Tetragonal Hf3NbAg4Ge8 from first principles

Hf3NbAg4Ge8 was derived from HfAgGe2 (P4/nmm; itself a constructed crystal) by replacing 25% of the Hf by Nb in an ordered pattern.

How was it computed?
r2SCAN: meta-GGA DFT (our DFT code), gave the structure
PBEsol: plane-wave DFT (our DFT code), relaxed for itself
PET-OMat-S: machine-learned potential, relaxed for itself

Computing times, on virtual CPUs of a shared AMD EPYC server
Method | k-points | One run
r2SCAN (our DFT code) | 6×6×6 | 1.7 min on 2 CPUs
r2SCAN (VASP) | 6×6×6 | not given
PBEsol (our DFT code) | 6×6×6 | 2.3 min on 1 CPU
HSE06 (our DFT code) | 6×6×6 | 1.7 min on 16 CPUs
PET-OMat-S | n/a | under 1 s on 1 CPU
PBEsol+DMFT (w2dynamics) | 6×6×6 | not given
One run is the wall time to compute the 16-atom cell from scratch, at fixed geometry with those k-points, plus any analysis of its bands, orbitals and charges, which differs between methods. DMFT's k-points and times are for primitive cells, which can have fewer atoms, and one run covers its bands and all the iterations of its loop.

The density of states is a broadened average over interpolated bands, and can be 20% or more from the value at the Fermi level itself.

Where are the atoms?
data_Hf3NbAg4Ge8
_symmetry_space_group_name_H-M 'I4mm'
_symmetry_Int_Tables_number 107
_cell_length_a 5.388
_cell_length_b 5.388
_cell_length_c 19.286
_cell_angle_alpha 90
_cell_angle_beta 90
_cell_angle_gamma 90
loop_
_atom_site_label
_atom_site_fract_x
_atom_site_fract_y
_atom_site_fract_z
Ge1 0.2513 0.2513 0.4985
Ge2 0 0 0.1476
Ge3 0 0 0.6475
Ge4 0 0.5 0.3532
Ag1 0.2502 0.2502 0.2506
Nb1 0 0 0.8933
Hf1 0 0 0.3884
Hf2 0 0.5 0.1102

What does the calculation predict?
Formation energy (eV/atom): r2SCAN gives −0.250, PBEsol gives −0.336, PET-OMat-S gives −0.237
Volume per atom (Å³): r2SCAN gives 17.50, PBEsol gives 17.06, PET-OMat-S gives 17.87
Bulk modulus (GPa): PET-OMat-S gives 103
Density of states within 0.4 eV of E_F (states/eV per atom): r2SCAN gives 0.29, PBEsol gives 0.31

It has no band gap in r2SCAN, and the states at the Fermi level are mainly Ge p and Hf d. It has none in HSE06 either. Dynamical mean-field theory (PBEsol+DMFT in w2dynamics; U = 3 eV and J = 0.48 eV on Nb d) describes the paramagnet at 600 K. Such results depend on U and J. The paramagnet is a Fermi liquid. It has a mass enhancement of 1.0 and no large unscreened d moment.

What is known of its stability?
At 0 K, PET-OMat-S finds no imaginary vibration in a supercell of 64 atoms. Its r2SCAN energy of mixing from HfAgGe2 and NbAgGe2 in the P4/nmm structure is −4 meV/atom.